Relaxed surfaces of LaSnIr (P-62m)

Miller indices refer to the conventional cell with roughly a = 7.5 Å, c = 4.2 Å. A slab's termination, or an adsorbate's site, needn't be the most stable one. Unless it was free, the lattice is the bulk crystal's, which may come from another functional.

A (10-10) slab (6 Ir, 6 La and 6 Sn atoms), relaxed in RPBE:
18
Lattice="4.2856 0 0 0 7.6077 0 0 0 27.6959" pbc="T T F"
La 0 2.055 8.002
Ir 2.143 0.108 8.659
Sn 2.143 4.749 8.753
La 0 6.92 10.516
Sn 2.143 1.985 10.633
Ir 0 3.787 10.555
Sn 2.143 4.765 12.139
Ir 2.143 0.015 12.756
La 0 2.242 13.326
La 0 6.045 14.37
Ir 2.143 3.819 14.94
Sn 2.143 0.961 15.557
Sn 2.143 5.789 17.063
Ir 0 7.591 17.14
La 0 3.116 17.18
Sn 2.143 0.946 18.943
Ir 2.143 3.912 19.037
La 0 5.858 19.694

A (10-10) slab with C added as an adsorbate (1 C, 12 Ir, 12 La and 12 Sn atoms), relaxed in RPBE with the first 24 atoms held:
37
Lattice="-8.5712 0 0 -4.2856 -7.6077 0 0 0 27.6959" pbc="T T F"
La -8.571 -5.553 6.752
La -4.286 -5.553 6.752
Ir -10.714 -7.5 7.409
Ir -6.428 -7.5 7.409
Sn -6.428 -2.858 7.503
Sn -2.143 -2.858 7.503
Ir -8.571 -3.821 9.305
Ir -4.286 -3.821 9.305
La -8.571 -0.688 9.266
La -4.286 -0.688 9.266
Sn -10.714 -5.622 9.383
Sn -6.428 -5.622 9.383
Sn -6.428 -2.843 10.889
Sn -2.143 -2.843 10.889
Ir -10.714 -7.593 11.506
Ir -6.428 -7.593 11.506
La -8.571 -5.366 12.076
La -4.286 -5.366 12.076
La -8.571 -1.562 13.12
La -4.286 -1.562 13.12
Ir -6.428 -3.789 13.69
Ir -2.143 -3.789 13.69
Sn -10.714 -6.647 14.307
Sn -6.428 -6.647 14.307
La -4.286 -4.424 15.773
Ir -8.571 -7.593 15.916
La -8.571 -4.486 15.863
Sn -6.407 -1.836 15.91
Sn -2.164 -1.836 15.91
Ir -8.571 -0.046 15.903
Sn -10.813 -6.514 17.635
Sn -6.329 -6.514 17.635
Ir -6.075 -3.693 17.996
Ir -2.497 -3.693 17.996
C -4.286 -3.756 18.537
La -8.571 -1.609 18.477
La -4.286 -1.09 18.603

A (10-10) slab with C added as an adsorbate (1 C, 12 Ir, 12 La and 12 Sn atoms), relaxed in RPBE with the first 24 atoms held:
37
Lattice="-8.5712 0 0 -4.2856 -7.6077 0 0 0 27.6959" pbc="T T F"
La -8.571 -5.553 6.752
La -4.286 -5.553 6.752
Ir -10.714 -7.5 7.409
Ir -6.428 -7.5 7.409
Sn -6.428 -2.858 7.503
Sn -2.143 -2.858 7.503
Ir -8.571 -3.821 9.305
Ir -4.286 -3.821 9.305
La -8.571 -0.688 9.266
La -4.286 -0.688 9.266
Sn -10.714 -5.622 9.383
Sn -6.428 -5.622 9.383
Sn -6.428 -2.843 10.889
Sn -2.143 -2.843 10.889
Ir -10.714 -7.593 11.506
Ir -6.428 -7.593 11.506
La -8.571 -5.366 12.076
La -4.286 -5.366 12.076
La -8.571 -1.562 13.12
La -4.286 -1.562 13.12
Ir -6.428 -3.789 13.69
Ir -2.143 -3.789 13.69
Sn -10.714 -6.647 14.307
Sn -6.428 -6.647 14.307
Sn -2.143 -1.861 15.833
Sn -6.428 -1.794 15.838
Ir -8.581 -0.043 15.848
Ir -4.276 -0.043 15.848
La -8.475 -4.463 15.898
La -4.382 -4.463 15.897
Sn -10.714 -6.605 17.627
Sn -6.428 -6.646 17.621
Ir -10.715 -3.819 17.791
Ir -6.428 -3.63 17.848
La -8.481 -1.568 18.567
La -4.375 -1.567 18.567
C -2.143 -2.688 19.195

A (10-10) slab with CH3 added as an adsorbate (1 C, 3 H, 12 Ir, 12 La and 12 Sn atoms), relaxed in RPBE with the first 24 atoms held:
40
Lattice="-8.5712 0 0 -4.2856 -7.6077 0 0 0 27.6959" pbc="T T F"
La -8.571 -5.553 6.752
La -4.286 -5.553 6.752
Ir -10.714 -7.5 7.409
Ir -6.428 -7.5 7.409
Sn -6.428 -2.858 7.503
Sn -2.143 -2.858 7.503
Ir -8.571 -3.821 9.305
Ir -4.286 -3.821 9.305
La -8.571 -0.688 9.266
La -4.286 -0.688 9.266
Sn -10.714 -5.622 9.383
Sn -6.428 -5.622 9.383
Sn -6.428 -2.843 10.889
Sn -2.143 -2.843 10.889
Ir -10.714 -7.593 11.506
Ir -6.428 -7.593 11.506
La -8.571 -5.366 12.076
La -4.286 -5.366 12.076
La -8.571 -1.562 13.12
La -4.286 -1.562 13.12
Ir -6.428 -3.789 13.69
Ir -2.143 -3.789 13.69
Sn -10.714 -6.647 14.307
Sn -6.428 -6.647 14.307
Sn -6.429 -1.863 15.813
Sn -2.143 -1.859 15.84
Ir -8.575 -0.025 15.848
Ir -4.283 -0.024 15.849
La -8.602 -4.49 15.976
La -4.255 -4.488 15.975
Sn -10.716 -6.807 17.56
Sn -6.428 -6.662 17.661
Ir -6.431 -3.748 17.765
Ir -2.141 -3.476 18.171
La -8.594 -1.716 18.479
La -4.267 -1.716 18.479
C -10.719 -4.24 20.163
H -9.839 -4.881 20.345
H -3.039 -4.866 20.341
H -2.143 -3.456 20.946

A (10-10) slab (12 Ir, 12 La and 12 Sn atoms), relaxed in RPBE with the first 24 atoms held:
36
Lattice="-8.5712 0 0 -4.2856 -7.6077 0 0 0 27.6959" pbc="T T F"
La -8.571 -5.553 6.752
La -4.286 -5.553 6.752
Ir -10.714 -7.5 7.409
Ir -6.428 -7.5 7.409
Sn -6.428 -2.858 7.503
Sn -2.143 -2.858 7.503
Ir -8.571 -3.821 9.305
Ir -4.286 -3.821 9.305
La -8.571 -0.688 9.266
La -4.286 -0.688 9.266
Sn -10.714 -5.622 9.383
Sn -6.428 -5.622 9.383
Sn -6.428 -2.843 10.889
Sn -2.143 -2.843 10.889
Ir -10.714 -7.593 11.506
Ir -6.428 -7.593 11.506
La -8.571 -5.366 12.076
La -4.286 -5.366 12.076
La -8.571 -1.562 13.12
La -4.286 -1.562 13.12
Ir -6.428 -3.789 13.69
Ir -2.143 -3.789 13.69
Sn -10.714 -6.647 14.307
Sn -6.428 -6.647 14.307
Sn -6.428 -1.823 15.813
Sn -2.143 -1.823 15.812
La -8.571 -4.502 15.943
La -4.286 -4.502 15.943
Ir -8.571 -0.022 15.88
Ir -4.285 -0.022 15.88
Sn -10.714 -6.666 17.694
Sn -6.428 -6.666 17.695
Ir -6.428 -3.692 17.79
Ir -2.143 -3.692 17.79
La -8.571 -1.752 18.445
La -4.285 -1.752 18.445
